Relaxed structures from a DFT study of interstitial H in amorphous Ga-Zn oxide (Ga:Zn = 1:2)

They can include metastable forms and reference structures, such as a clean host or a free molecule. Learned potentials proposed many of the starting structures, and made any amorphous part.

A periodic cell (Ga24HO84Zn48, charge +1), relaxed in r2SCAN:
157
Lattice="12.67 0 0 0 12.67 0 0 0 12.67" pbc="T T T"
O 1.958 1.94 0.027
O 6.558 11.587 0.004
Ga 0.437 9.102 0.099
O 8.615 9.943 0.083
O 6.693 7.907 0.372
O 11.754 10.309 0.584
Zn 5.884 0.675 0.746
O 4.135 12.351 0.807
Zn 7.137 6.122 0.925
Zn 10.172 9.263 1.028
Zn 6.914 9.864 1.04
H 2.611 10.209 1.005
O 11.917 0.907 1.124
Zn 8.831 3.798 1.094
Ga 10.066 0.66 1.212
Zn 0.986 6.052 1.266
Ga 10.277 6.251 1.3
Zn 4.302 5.719 1.447
O 1.041 8.016 1.57
O 8.917 2.016 1.676
O 3.039 9.994 1.865
Zn 12.083 11.701 1.952
O 8.714 5.574 2.085
O 2.625 5.505 2.22
O 11.887 5.775 2.177
Zn 4.415 11.288 2.448
O 6.192 1.115 2.541
O 5.851 6.181 2.514
O 10.188 12.035 2.53
O 10.349 7.99 2.559
O 5.94 9.965 2.676
Ga 2.148 8.759 2.893
Ga 7.74 1.869 3.122
Zn 5.615 8.018 3.228
O 0.721 11.356 3.243
Zn 12.115 7.523 3.378
Zn 7.344 5.274 3.496
Zn 12.003 4.494 3.656
Zn 4.87 1.64 3.839
Ga 2.753 4.616 3.779
O 3.691 8.179 3.773
O 7.16 3.411 3.914
O 3.858 12.485 3.877
Zn 1.977 12.578 3.87
Zn 9.186 8.08 4.022
O 3.637 3.059 4.057
O 0.796 8.72 4.179
O 8.599 0.925 4.422
O 1.062 4.031 4.414
Zn 6.884 10.25 4.357
Ga 9.907 12.02 4.359
O 10.497 3.782 4.525
O 7.306 8.203 4.472
Ga 0.13 10.392 4.724
O 10.993 10.388 4.804
O 12.018 6.301 5.016
O 8.545 10.903 5.026
O 1.308 0.953 5.302
Zn 10.191 2.107 5.266
O 2.937 5.713 5.316
O 8.133 5.654 5.298
Zn 2.181 2.588 5.358
Ga 3.635 7.474 5.457
O 10.86 0.38 5.598
Zn 10.085 5.314 5.584
Zn 4.418 12.134 5.728
O 5.588 1.185 5.765
Zn 7.499 3.783 5.799
Zn 0.972 5.476 5.807
O 5.355 6.83 5.812
O 5.673 10.706 5.775
O 9.802 8.065 5.878
Ga 7.173 7.115 6.046
Zn 7.566 0.915 6.074
Ga 9.609 9.893 6.191
O 1.103 10.942 6.192
Zn 11.581 7.501 6.506
Zn 4.663 5.187 6.628
O 8.753 2.573 6.722
Ga 1.488 0.002 6.856
O 5.927 3.773 6.943
O 2.747 8.156 6.86
O 3.124 2.843 7.04
Ga 4.822 2.164 7.138
Ga 6.629 10.829 7.308
O 3.306 12.579 7.264
O 10.657 5.786 7.411
O 7.998 9.567 7.415
Zn 11.192 12.457 7.38
Zn 1.659 9.606 7.452
O 10.544 10.611 7.641
O 7.599 12.4 7.569
O 0.937 5.201 7.75
O 7.483 6.692 7.826
O 0.01 8.43 7.766
O 0.245 0.308 8.155
O 3.683 5.595 8.194
Zn 2.178 6.879 8.158
Ga 9.657 2.644 8.354
O 11.435 3.123 8.393
Zn 2.509 3.988 8.409
Ga 11.912 4.884 8.456
Zn 9.32 6.568 8.507
Ga 11.53 9.475 8.739
O 5.472 10.72 8.712
O 10.059 0.859 8.8
O 5.567 1.918 8.818
Zn 6.704 3.553 8.798
Zn 3.75 11.622 8.884
Ga 8.627 9.445 9.14
Ga 8.505 12.615 9.14
O 2.296 10.313 9.194
O 10.116 8.299 9.268
Zn 12.231 1.51 9.507
O 8.515 3.481 9.505
Ga 6.819 6.565 9.575
Zn 5.501 9.219 9.787
O 5.901 4.863 9.98
O 5.162 7.28 9.975
Ga 4.035 5.705 10.061
O 11.788 5.653 10.126
O 2.473 7.095 10.117
O 7.348 8.62 10.145
O 8.895 11.024 10.059
O 2.97 4.139 10.275
O 8.517 6.297 10.34
O 11.971 10.279 10.257
Ga 5.674 0.987 10.374
Zn 1.046 11.171 10.43
O 7.409 0.406 10.554
O 4.188 12.537 10.626
Zn 2.672 8.968 10.672
Zn 0.913 6.378 10.918
Zn 10.857 7.305 10.901
O 0.052 0.026 11.07
O 12.496 2.67 11.087
Zn 8.717 4.557 11.13
O 4.463 9.352 11.473
Zn 11.168 11.468 11.521
Zn 1.913 3.571 11.705
Zn 11.766 4.33 11.687
O 12.543 7.781 11.689
Zn 5.664 3.959 11.767
Zn 8.238 8.127 11.807
Ga 8.178 11.6 11.767
O 5.31 2.015 11.943
Zn 5.097 7.591 12.003
O 1.78 10.091 12.026
Zn 4.619 11.122 12.062
Zn 3.445 0.971 12.189
O 4.531 5.699 12.233
Ga 0.254 1.339 12.333
O 0.855 5.04 12.341
O 9.713 12.533 12.262
O 7.34 4.442 12.611
O 10.162 4.692 12.616
O 9.915 7.502 12.624

A periodic cell (Ga24HO84Zn48, charge +1), relaxed in HSE06:
157
Lattice="12.67 0 0 0 12.67 0 0 0 12.67" pbc="T T T"
O 1.963 1.94 0.022
O 6.57 11.581 0.001
Ga 0.445 9.095 0.101
O 8.622 9.942 0.088
O 6.702 7.9 0.366
O 11.766 10.298 0.596
Zn 5.896 0.667 0.744
O 4.151 12.345 0.804
Zn 7.135 6.113 0.925
Zn 10.18 9.252 1.026
Zn 6.915 9.858 1.035
H 2.607 10.197 0.999
O 11.918 0.913 1.115
Zn 8.835 3.793 1.077
Ga 10.071 0.666 1.218
Zn 0.989 6.033 1.277
Ga 10.274 6.243 1.297
Zn 4.306 5.698 1.458
O 1.062 7.999 1.552
O 8.927 2.019 1.686
O 3.014 10.004 1.869
Zn 12.085 11.709 1.951
O 8.716 5.566 2.074
O 2.627 5.46 2.214
O 11.881 5.773 2.179
Zn 4.403 11.28 2.446
O 6.196 1.141 2.53
O 5.856 6.178 2.512
O 10.197 12.05 2.536
O 10.336 7.985 2.565
O 5.941 9.959 2.674
Ga 2.142 8.751 2.882
Ga 7.744 1.87 3.125
Zn 5.612 8.014 3.228
O 0.716 11.38 3.249
Zn 12.098 7.518 3.386
Zn 7.359 5.27 3.492
Zn 12 4.483 3.655
Zn 4.864 1.626 3.834
Ga 2.74 4.593 3.779
O 3.677 8.159 3.762
O 7.175 3.411 3.914
O 3.853 12.48 3.876
Zn 1.971 12.606 3.864
Zn 9.184 8.105 4.037
O 3.621 3.041 4.053
O 0.782 8.734 4.148
O 8.588 0.917 4.422
O 1.056 4.024 4.42
Zn 6.875 10.245 4.366
Ga 9.912 12.017 4.359
O 10.501 3.785 4.536
O 7.297 8.2 4.48
Ga 0.134 10.404 4.716
O 11.002 10.397 4.812
O 12.021 6.305 5.025
O 8.558 10.884 5.004
O 1.31 0.955 5.314
Zn 10.172 2.106 5.265
O 2.935 5.698 5.304
O 8.131 5.657 5.301
Zn 2.183 2.586 5.377
Ga 3.623 7.457 5.445
O 10.849 0.382 5.594
Zn 10.091 5.318 5.588
Zn 4.413 12.139 5.73
O 5.582 1.191 5.771
Zn 7.499 3.786 5.797
Zn 0.971 5.467 5.808
O 5.341 6.828 5.811
O 5.681 10.723 5.782
O 9.808 8.083 5.884
Ga 7.156 7.106 6.038
Zn 7.561 0.91 6.079
Ga 9.614 9.905 6.197
O 1.099 10.938 6.19
Zn 11.579 7.506 6.513
Zn 4.655 5.184 6.626
O 8.75 2.575 6.724
O 2.719 8.135 6.836
O 5.929 3.778 6.943
Ga 1.482 12.663 6.855
Ga 4.832 2.175 7.141
O 3.135 2.843 7.052
Ga 6.628 10.833 7.316
O 3.292 12.563 7.263
O 10.655 5.791 7.417
Zn 1.653 9.598 7.449
O 8.005 9.587 7.422
Zn 11.185 12.469 7.378
O 10.54 10.621 7.645
O 7.593 12.403 7.578
O 0.932 5.195 7.752
O 7.473 6.715 7.819
O 12.664 8.45 7.771
O 0.24 0.321 8.145
O 3.689 5.59 8.199
Zn 2.197 6.872 8.165
Ga 9.651 2.644 8.355
O 11.423 3.133 8.402
Zn 2.511 3.99 8.418
Ga 11.908 4.888 8.456
Zn 9.312 6.594 8.493
Ga 11.52 9.489 8.743
O 5.464 10.705 8.704
O 10.044 0.864 8.801
O 5.57 1.919 8.819
Zn 6.701 3.553 8.801
Zn 3.748 11.616 8.882
Ga 8.625 9.455 9.142
Ga 8.497 12.62 9.146
O 2.293 10.308 9.193
O 10.112 8.313 9.274
Zn 12.231 1.512 9.507
O 8.512 3.475 9.503
Ga 6.82 6.566 9.568
Zn 5.513 9.216 9.794
O 5.904 4.868 9.978
O 5.169 7.274 9.975
Ga 4.042 5.702 10.062
O 11.793 5.653 10.122
O 2.482 7.09 10.12
O 7.355 8.618 10.141
O 8.879 11.03 10.062
O 2.98 4.14 10.283
O 8.513 6.298 10.325
O 11.959 10.294 10.255
Ga 5.675 0.993 10.375
Zn 1.04 11.153 10.443
O 7.406 0.409 10.557
O 4.194 12.545 10.62
Zn 2.679 8.97 10.671
Zn 0.913 6.385 10.922
Zn 10.866 7.306 10.899
O 0.063 0.028 11.078
O 12.506 2.668 11.089
Zn 8.712 4.564 11.121
O 4.468 9.352 11.471
Zn 11.183 11.477 11.541
Zn 1.911 3.576 11.708
Zn 11.773 4.331 11.679
O 12.551 7.801 11.668
Zn 5.665 3.963 11.767
Zn 8.244 8.135 11.809
Ga 8.187 11.597 11.771
O 5.313 2.015 11.942
Zn 5.108 7.59 11.995
O 1.784 10.084 12.033
Zn 4.633 11.133 12.04
Zn 3.463 0.978 12.204
O 4.544 5.699 12.246
Ga 0.263 1.341 12.331
O 0.855 5.045 12.337
O 9.711 12.531 12.276
O 7.345 4.435 12.603
O 10.167 4.688 12.609
O 9.923 7.493 12.623

A periodic cell (Ga24HO84Zn48, charge +1), relaxed in r2SCAN:
157
Lattice="12.67 0 0 0 12.67 0 0 0 12.67" pbc="T T T"
Ga 0.485 9.149 0.029
O 8.624 9.942 0.082
Zn 3.393 10.594 0.15
O 6.612 11.65 0.103
O 6.674 7.911 0.383
O 11.791 10.316 0.563
Zn 5.834 0.643 0.663
O 3.923 12.462 0.698
Zn 7.149 6.124 0.917
Zn 10.19 9.286 1.024
Zn 6.847 9.907 0.976
O 11.944 0.935 1.098
Zn 8.846 3.802 1.083
Ga 10.09 0.672 1.198
Zn 1.039 6.104 1.255
Ga 10.306 6.265 1.308
H 3.342 0.096 1.407
O 1.253 8.061 1.392
Zn 4.329 5.675 1.486
O 8.937 2.02 1.665
Zn 12.109 11.725 1.906
O 3.059 10.215 2.01
O 8.741 5.58 2.084
O 2.631 5.45 2.209
O 11.94 5.817 2.185
O 6.158 1.117 2.475
O 5.893 6.122 2.526
O 10.216 12.04 2.511
O 10.377 7.993 2.561
O 6.051 9.868 2.738
Ga 2.22 8.825 2.802
Zn 4.531 11.018 2.9
Ga 7.729 1.822 3.075
Zn 5.685 7.93 3.267
O 0.689 11.436 3.251
Zn 12.117 7.506 3.422
Zn 7.396 5.226 3.494
Zn 12.025 4.499 3.647
O 3.729 8.139 3.715
Zn 4.937 1.688 3.84
Ga 2.743 4.578 3.771
O 7.156 3.363 3.893
O 3.882 12.514 3.881
Zn 1.989 12.569 3.925
Zn 9.232 8.046 4.035
O 0.818 8.734 4.049
O 3.63 3.025 4.055
Ga 9.94 12.004 4.34
O 8.609 0.905 4.386
O 1.065 4.005 4.428
Zn 6.971 10.181 4.427
O 10.511 3.778 4.499
O 7.361 8.167 4.509
Ga 0.127 10.378 4.66
O 10.993 10.352 4.771
O 12.038 6.288 5.042
O 8.576 10.934 5.074
Zn 10.207 2.093 5.228
O 1.298 0.966 5.33
O 8.153 5.618 5.312
O 2.958 5.677 5.3
Zn 2.215 2.574 5.4
Ga 3.636 7.448 5.4
O 10.874 0.369 5.59
Zn 10.101 5.276 5.603
O 5.636 1.212 5.758
Zn 7.528 3.735 5.773
Zn 0.993 5.449 5.816
O 5.369 6.838 5.774
O 5.694 10.72 5.775
Zn 4.472 12.188 5.757
O 9.819 8.052 5.896
Zn 7.619 0.856 6.064
Ga 7.189 7.076 6.068
O 1.107 10.922 6.127
Ga 9.627 9.88 6.201
Zn 11.574 7.467 6.54
Zn 4.663 5.201 6.599
O 8.786 2.542 6.699
O 2.694 8.106 6.776
Ga 1.484 12.633 6.847
O 5.969 3.832 6.916
Ga 4.909 2.222 7.136
O 3.191 2.856 7.051
O 3.296 12.555 7.225
Ga 6.621 10.793 7.344
O 10.651 5.758 7.431
Zn 1.649 9.574 7.373
O 8.012 9.556 7.43
Zn 11.199 12.451 7.375
O 10.566 10.606 7.628
O 7.588 12.378 7.585
O 0.951 5.168 7.756
O 0.013 8.41 7.773
O 7.473 6.702 7.856
Zn 2.176 6.858 8.121
O 0.27 0.222 8.192
O 3.708 5.607 8.181
Ga 9.673 2.643 8.338
O 11.465 3.096 8.375
Zn 2.554 3.985 8.427
Ga 11.925 4.862 8.466
Zn 9.308 6.53 8.54
Ga 11.524 9.456 8.732
O 5.471 10.678 8.744
O 10.067 0.858 8.791
O 5.71 1.981 8.779
Zn 6.753 3.665 8.785
Zn 3.77 11.619 8.847
O 2.289 10.311 9.091
Ga 8.519 12.601 9.143
Ga 8.62 9.449 9.164
O 10.107 8.297 9.267
Zn 12.226 1.509 9.498
O 8.58 3.578 9.46
Ga 6.793 6.686 9.611
O 5.919 4.935 9.985
Ga 4.058 5.741 10.044
O 5.125 7.36 10.04
O 11.78 5.654 10.123
O 2.455 7.086 10.069
Zn 5.51 9.419 10.113
O 8.905 11.024 10.079
O 7.325 8.663 10.189
O 11.969 10.327 10.207
Zn 1.003 11.28 10.193
Ga 5.716 0.992 10.312
O 3.013 4.155 10.288
O 4.141 0.035 10.407
O 8.498 6.358 10.379
Zn 2.669 8.967 10.517
O 7.44 0.417 10.556
Zn 0.905 6.393 10.903
Zn 10.86 7.318 10.9
O 0.047 0.067 11.032
O 12.536 2.708 11.068
Zn 8.724 4.603 11.128
Zn 11.178 11.479 11.498
O 12.568 7.858 11.595
Zn 1.936 3.617 11.726
Zn 11.776 4.341 11.691
O 4.325 9.333 11.662
Zn 3.415 1.055 11.813
Zn 5.67 3.966 11.754
Zn 8.248 8.134 11.847
O 1.74 10.19 11.842
Ga 8.177 11.631 11.806
O 5.322 2.02 11.895
Zn 5.029 7.565 12.07
Ga 0.279 1.368 12.305
O 0.86 5.075 12.339
O 4.537 5.662 12.274
O 9.743 12.544 12.252
O 7.36 4.443 12.602
O 10.183 4.711 12.626
O 9.955 7.514 12.633
O 2.006 1.93 12.657

A periodic cell (Ga24HO84Zn48, charge +1), relaxed in HSE06:
157
Lattice="12.67 0 0 0 12.67 0 0 0 12.67" pbc="T T T"
Ga 0.486 9.141 0.035
O 8.632 9.943 0.09
Zn 3.394 10.58 0.145
O 6.629 11.65 0.113
O 6.682 7.906 0.38
O 11.8 10.309 0.575
Zn 5.841 0.638 0.666
O 3.925 12.453 0.689
Zn 7.147 6.116 0.921
Zn 10.197 9.276 1.025
Zn 6.86 9.908 0.987
O 11.945 0.94 1.089
Zn 8.852 3.798 1.067
Ga 10.094 0.679 1.203
Zn 1.04 6.09 1.261
Ga 10.303 6.258 1.305
H 3.356 0.075 1.407
O 1.256 8.05 1.388
Zn 4.333 5.654 1.497
O 8.946 2.024 1.675
Zn 12.112 11.734 1.91
O 3.066 10.192 2.002
O 8.743 5.573 2.075
O 2.633 5.421 2.207
O 11.934 5.813 2.183
O 6.159 1.145 2.466
O 5.897 6.119 2.528
O 10.228 12.058 2.518
O 10.365 7.987 2.566
O 6.056 9.863 2.747
Ga 2.214 8.816 2.795
Zn 4.518 10.989 2.914
Ga 7.731 1.825 3.077
O 0.702 11.439 3.244
Zn 5.682 7.926 3.273
Zn 12.105 7.504 3.424
Zn 7.41 5.223 3.49
Zn 12.022 4.488 3.641
O 3.719 8.132 3.715
Zn 4.928 1.673 3.838
Ga 2.73 4.558 3.768
O 7.171 3.365 3.893
O 3.88 12.498 3.882
Zn 1.984 12.588 3.922
O 3.612 3.008 4.043
Zn 9.231 8.064 4.05
O 0.809 8.743 4.029
Ga 9.946 12.004 4.341
O 8.596 0.899 4.386
O 1.059 3.999 4.43
Zn 6.967 10.174 4.445
O 10.517 3.781 4.508
O 7.355 8.162 4.52
Ga 0.137 10.386 4.652
O 11.008 10.367 4.777
O 12.039 6.293 5.045
O 8.59 10.918 5.056
Zn 10.187 2.094 5.226
O 1.302 0.966 5.337
O 8.153 5.623 5.314
O 2.955 5.666 5.286
Zn 2.216 2.572 5.411
Ga 3.624 7.435 5.393
O 10.865 0.375 5.584
Zn 10.108 5.282 5.604
O 5.629 1.218 5.762
Zn 7.526 3.74 5.771
Zn 0.989 5.442 5.812
O 5.355 6.835 5.772
O 5.7 10.731 5.784
Zn 4.47 12.193 5.762
O 9.831 8.073 5.899
Zn 7.613 0.855 6.07
Ga 7.173 7.066 6.062
O 1.11 10.921 6.122
Ga 9.634 9.893 6.207
Zn 11.577 7.473 6.543
Zn 4.655 5.194 6.593
O 8.781 2.547 6.702
O 2.672 8.088 6.76
Ga 1.48 12.627 6.846
O 5.968 3.834 6.914
Ga 4.914 2.229 7.138
O 3.198 2.856 7.058
O 3.285 12.544 7.223
O 10.652 5.766 7.434
Zn 1.646 9.57 7.37
O 8.018 9.576 7.438
Ga 6.619 10.796 7.354
Zn 11.191 12.465 7.372
O 10.564 10.618 7.63
O 7.583 12.379 7.593
O 0.945 5.165 7.753
O 7.468 6.723 7.848
O -0.001 8.434 7.775
Zn 2.191 6.849 8.124
O 0.263 0.243 8.176
O 3.711 5.6 8.181
Ga 9.666 2.643 8.339
O 11.451 3.106 8.381
Zn 2.552 3.986 8.431
Ga 11.92 4.866 8.463
Zn 9.304 6.559 8.524
Ga 11.514 9.472 8.734
O 5.462 10.668 8.739
O 10.051 0.863 8.791
O 5.711 1.981 8.777
Zn 6.749 3.662 8.788
Zn 3.766 11.62 8.85
O 2.287 10.309 9.091
Ga 8.617 9.456 9.168
Ga 8.51 12.604 9.15
O 10.104 8.311 9.271
Zn 12.228 1.512 9.498
O 8.575 3.569 9.459
Ga 6.797 6.684 9.604
O 5.921 4.938 9.982
Ga 4.066 5.737 10.038
O 5.133 7.35 10.036
O 11.784 5.655 10.117
O 2.462 7.08 10.068
Zn 5.518 9.411 10.107
O 8.887 11.028 10.083
O 7.33 8.66 10.187
O 11.955 10.338 10.208
Zn 0.999 11.258 10.213
Ga 5.713 0.997 10.31
O 3.02 4.158 10.291
O 4.136 0.056 10.396
O 8.499 6.359 10.362
Zn 2.673 8.965 10.513
O 7.431 0.415 10.558
Zn 0.902 6.403 10.902
Zn 10.864 7.319 10.899
O 0.059 0.07 11.039
O 12.536 2.705 11.07
Zn 8.72 4.609 11.119
Zn 11.193 11.49 11.518
O 12.57 7.869 11.586
O 4.325 9.324 11.649
Zn 1.935 3.626 11.727
Zn 11.784 4.345 11.683
Zn 3.434 1.066 11.828
Zn 5.673 3.971 11.756
O 1.739 10.175 11.847
Ga 8.184 11.631 11.812
O 5.327 2.019 11.894
Zn 8.249 8.146 11.851
Zn 5.043 7.561 12.061
Ga 0.285 1.373 12.303
O 0.861 5.083 12.333
O 4.552 5.661 12.288
O 9.742 12.545 12.264
O 7.365 4.44 12.595
O 10.188 4.709 12.619
O 9.957 7.507 12.633
O 2.006 1.938 12.65

A periodic cell (Ga24HO84Zn48, charge -1), relaxed in r2SCAN:
157
Lattice="12.67 0 0 0 12.67 0 0 0 12.67" pbc="T T T"
O 8.692 9.91 0.004
O 6.704 11.595 0.034
Ga 0.507 9.069 0.071
Zn 3.336 10.716 0.11
O 6.745 7.931 0.356
O 11.827 10.29 0.551
Zn 5.832 0.509 0.686
H 3.862 7.505 0.778
O 4.03 12.361 0.84
Zn 7.114 6.125 0.907
Zn 10.219 9.262 0.987
Zn 6.936 9.903 0.972
O 11.989 0.906 1.076
Zn 8.861 3.824 1.098
Ga 10.133 0.687 1.155
Zn 4.217 5.909 1.26
Zn 0.991 6.057 1.281
Ga 10.296 6.25 1.278
O 8.977 2.03 1.65
O 1.063 8.019 1.553
Zn 12.129 11.718 1.882
O 2.96 10.152 1.959
O 8.722 5.607 2.081
O 2.613 5.447 2.194
O 11.889 5.793 2.194
O 6.191 1.115 2.469
O 5.84 6.158 2.472
O 10.358 8.011 2.543
Zn 4.434 11.262 2.522
O 10.213 12.044 2.47
O 5.969 9.941 2.647
Ga 2.197 8.811 2.848
Ga 7.744 1.849 3.048
Zn 5.604 7.998 3.141
O 0.644 11.466 3.286
Zn 12.129 7.547 3.363
Zn 7.313 5.293 3.482
Zn 12.026 4.517 3.672
Ga 2.791 4.593 3.744
O 3.707 8.135 3.75
Zn 4.894 1.638 3.783
Zn 2.006 12.583 3.843
O 7.215 3.406 3.862
O 3.881 12.523 3.895
Zn 9.156 8.049 3.972
O 3.655 3.032 4.055
O 0.808 8.751 4.129
Zn 6.867 10.203 4.347
Ga 9.907 12.002 4.294
O 8.607 0.918 4.363
O 1.087 4.029 4.408
O 10.516 3.789 4.532
O 7.296 8.177 4.469
Ga 0.109 10.399 4.688
O 10.969 10.363 4.764
O 12.024 6.309 5.011
O 8.532 10.899 4.975
Zn 10.194 2.094 5.225
O 1.313 0.962 5.293
O 2.988 5.667 5.303
O 8.116 5.652 5.316
Zn 2.21 2.583 5.361
Ga 3.654 7.438 5.421
O 10.856 0.361 5.547
Zn 10.067 5.304 5.598
O 5.622 1.193 5.745
Zn 4.441 12.156 5.728
Zn 7.519 3.759 5.754
Zn 1.011 5.506 5.768
O 5.369 6.847 5.846
O 9.761 8.043 5.843
O 5.664 10.694 5.77
Zn 7.589 0.893 6.029
Ga 7.184 7.131 6.093
Ga 9.585 9.877 6.138
O 1.057 10.932 6.174
Zn 11.529 7.478 6.501
O 8.77 2.552 6.688
Zn 4.707 5.199 6.658
O 2.685 8.081 6.793
Ga 1.472 12.653 6.828
O 5.977 3.785 6.922
O 3.18 2.858 7.026
Ga 4.885 2.188 7.125
O 3.285 12.562 7.216
Ga 6.623 10.806 7.301
Zn 11.181 12.44 7.328
O 10.607 5.788 7.438
Zn 1.615 9.542 7.371
O 7.97 9.512 7.373
O 7.656 12.35 7.496
O 10.495 10.608 7.593
O 0.939 5.229 7.695
O 12.612 8.45 7.721
O 7.4 6.696 7.91
O 0.226 0.266 8.145
Zn 2.263 6.828 8.164
Ga 9.688 2.663 8.316
O 11.471 3.122 8.286
O 3.783 5.586 8.252
Zn 2.507 3.989 8.371
Ga 11.929 4.886 8.429
Zn 9.24 6.487 8.579
Ga 11.468 9.476 8.704
O 5.512 10.79 8.735
O 10.062 0.865 8.752
O 5.674 1.907 8.773
Zn 6.744 3.583 8.803
Zn 3.739 11.634 8.853
Ga 8.584 9.404 9.111
O 2.303 10.283 9.068
Ga 8.517 12.591 9.088
O 10.083 8.275 9.268
O 8.596 3.6 9.44
Zn 12.164 1.47 9.488
Ga 6.694 6.62 9.695
O 5.906 4.813 10.015
O 8.881 10.994 9.999
O 11.802 5.617 10.115
O 2.455 7.105 10.08
O 7.27 8.654 10.142
O 2.627 4.289 10.214
Ga 4.025 5.597 10.182
Zn 5.669 9.708 10.243
O 11.961 10.313 10.183
Zn 1.048 11.197 10.225
Ga 5.67 0.902 10.317
O 8.431 6.356 10.418
O 5.096 7.172 10.433
O 4.07 12.668 10.449
O 7.438 0.392 10.495
Zn 2.745 8.946 10.504
Zn 0.986 6.24 10.91
Zn 10.959 7.311 10.881
O 0.185 0.007 11.069
O 12.071 2.521 11.102
Zn 8.75 4.592 11.137
Zn 11.289 11.488 11.535
O 12.652 7.751 11.634
O 4.36 9.559 11.558
Zn 11.835 4.288 11.696
Ga 8.254 11.607 11.746
Zn 5.721 3.784 11.827
Zn 8.278 8.086 11.785
O 1.742 10.084 11.843
O 5.371 1.878 11.914
Zn 3.441 0.894 12.066
Zn 2.456 3.82 12.09
O 9.798 12.537 12.208
Ga 0.306 1.416 12.26
O 4.163 4.887 12.267
Zn 4.928 7.836 12.275
O 0.876 4.971 12.398
O 2.011 2.008 12.572
O 7.369 4.441 12.608
O 10.195 4.712 12.616
O 10.003 7.5 12.592

A periodic cell (Ga24HO84Zn48, charge -1), relaxed in HSE06:
157
Lattice="12.67 0 0 0 12.67 0 0 0 12.67" pbc="T T T"
O 8.697 9.908 0.005
Ga 0.504 9.075 0.072
Zn 3.353 10.693 0.101
O 6.75 11.624 0.095
O 6.75 7.923 0.347
O 11.829 10.29 0.562
Zn 5.831 0.523 0.693
H 3.879 7.5 0.799
O 4.038 12.348 0.825
Zn 7.124 6.122 0.915
Zn 10.223 9.254 0.986
Zn 6.944 9.906 0.977
O 11.988 0.918 1.072
Zn 8.867 3.82 1.085
Ga 10.134 0.695 1.161
Zn 4.218 5.892 1.286
Zn 0.992 6.051 1.286
Ga 10.296 6.244 1.278
O 1.071 8.016 1.536
O 8.983 2.034 1.664
O 2.98 10.128 1.948
Zn 12.131 11.733 1.886
O 8.729 5.599 2.078
O 2.607 5.424 2.199
O 11.887 5.791 2.193
O 6.187 1.147 2.47
O 5.852 6.156 2.474
O 10.35 8.007 2.548
Zn 4.426 11.258 2.52
O 10.225 12.065 2.48
O 5.976 9.934 2.652
Ga 2.196 8.804 2.835
Ga 7.744 1.85 3.055
Zn 5.593 7.998 3.136
O 0.663 11.467 3.273
Zn 12.119 7.545 3.366
Zn 7.326 5.284 3.48
Zn 12.023 4.508 3.669
Ga 2.773 4.577 3.747
O 3.694 8.121 3.748
Zn 4.886 1.632 3.789
Zn 1.997 12.611 3.844
O 7.224 3.405 3.869
O 3.874 12.518 3.895
O 3.634 3.021 4.047
Zn 9.16 8.062 3.99
O 0.803 8.761 4.103
Ga 9.915 12.004 4.298
O 8.593 0.91 4.369
O 1.078 4.021 4.415
Zn 6.87 10.195 4.356
O 10.521 3.792 4.541
O 7.295 8.17 4.481
Ga 0.121 10.408 4.673
O 10.986 10.38 4.771
O 12.029 6.313 5.014
O 8.549 10.884 4.96
Zn 10.172 2.097 5.225
O 1.312 0.964 5.304
O 2.981 5.659 5.295
O 8.119 5.652 5.318
Zn 2.209 2.583 5.377
Ga 3.642 7.427 5.416
O 10.846 0.369 5.547
Zn 10.076 5.309 5.599
Zn 4.438 12.158 5.728
O 5.615 1.2 5.753
Zn 7.514 3.76 5.758
Zn 1.005 5.494 5.772
O 5.354 6.841 5.846
O 9.784 8.063 5.846
O 5.674 10.709 5.767
Zn 7.581 0.881 6.038
Ga 7.165 7.113 6.082
Ga 9.596 9.889 6.143
O 1.065 10.932 6.162
Zn 11.54 7.484 6.504
O 8.762 2.551 6.693
Zn 4.694 5.191 6.65
O 2.669 8.068 6.781
Ga 1.472 12.646 6.83
O 5.973 3.788 6.925
O 3.185 2.854 7.036
Ga 4.888 2.193 7.133
O 3.277 12.548 7.216
Ga 6.615 10.794 7.306
Zn 11.174 12.453 7.329
O 10.614 5.793 7.438
Zn 1.616 9.544 7.365
O 7.983 9.532 7.38
O 7.624 12.348 7.517
O 10.498 10.617 7.595
O 0.932 5.219 7.699
O 12.607 8.468 7.727
O 7.402 6.71 7.895
O 0.223 0.28 8.134
O 3.783 5.585 8.248
Zn 2.271 6.824 8.166
Ga 9.675 2.655 8.32
O 11.452 3.127 8.296
Zn 2.506 3.993 8.375
Ga 11.922 4.885 8.432
Zn 9.244 6.526 8.555
Ga 11.467 9.491 8.707
O 5.474 10.712 8.706
O 10.04 0.863 8.751
O 5.672 1.912 8.777
Zn 6.736 3.582 8.809
Zn 3.742 11.626 8.857
Ga 8.59 9.42 9.112
O 2.289 10.286 9.068
Ga 8.501 12.591 9.097
O 10.087 8.292 9.27
O 8.584 3.572 9.449
Zn 12.166 1.476 9.491
Ga 6.719 6.61 9.684
O 5.913 4.829 10.014
O 8.87 11.001 10.009
O 11.808 5.62 10.112
O 2.463 7.099 10.081
O 7.295 8.633 10.129
O 2.682 4.269 10.214
Ga 4.04 5.602 10.169
Zn 5.611 9.549 10.152
O 11.947 10.337 10.178
Zn 1.037 11.196 10.235
Ga 5.662 0.914 10.322
O 4.065 0.018 10.437
O 8.452 6.345 10.396
O 5.115 7.19 10.397
O 7.419 0.38 10.5
Zn 2.713 8.95 10.505
Zn 0.977 6.268 10.912
Zn 10.954 7.305 10.883
O 0.189 0.019 11.077
O 12.091 2.528 11.103
Zn 8.748 4.589 11.13
O 4.349 9.533 11.535
O 12.648 7.783 11.611
Zn 11.297 11.502 11.55
Zn 11.845 4.293 11.693
Zn 5.719 3.794 11.838
Zn 8.28 8.098 11.786
O 1.735 10.092 11.848
Ga 8.256 11.611 11.758
O 5.369 1.886 11.915
Zn 3.447 0.898 12.073
Zn 2.462 3.835 12.086
O 9.796 12.542 12.22
Ga 0.314 1.426 12.263
O 4.18 4.91 12.272
Zn 4.935 7.828 12.268
O 0.884 4.99 12.386
O 2.015 2.019 12.574
O 7.377 4.441 12.603
O 10.203 4.71 12.616
O 10.004 7.492 12.596
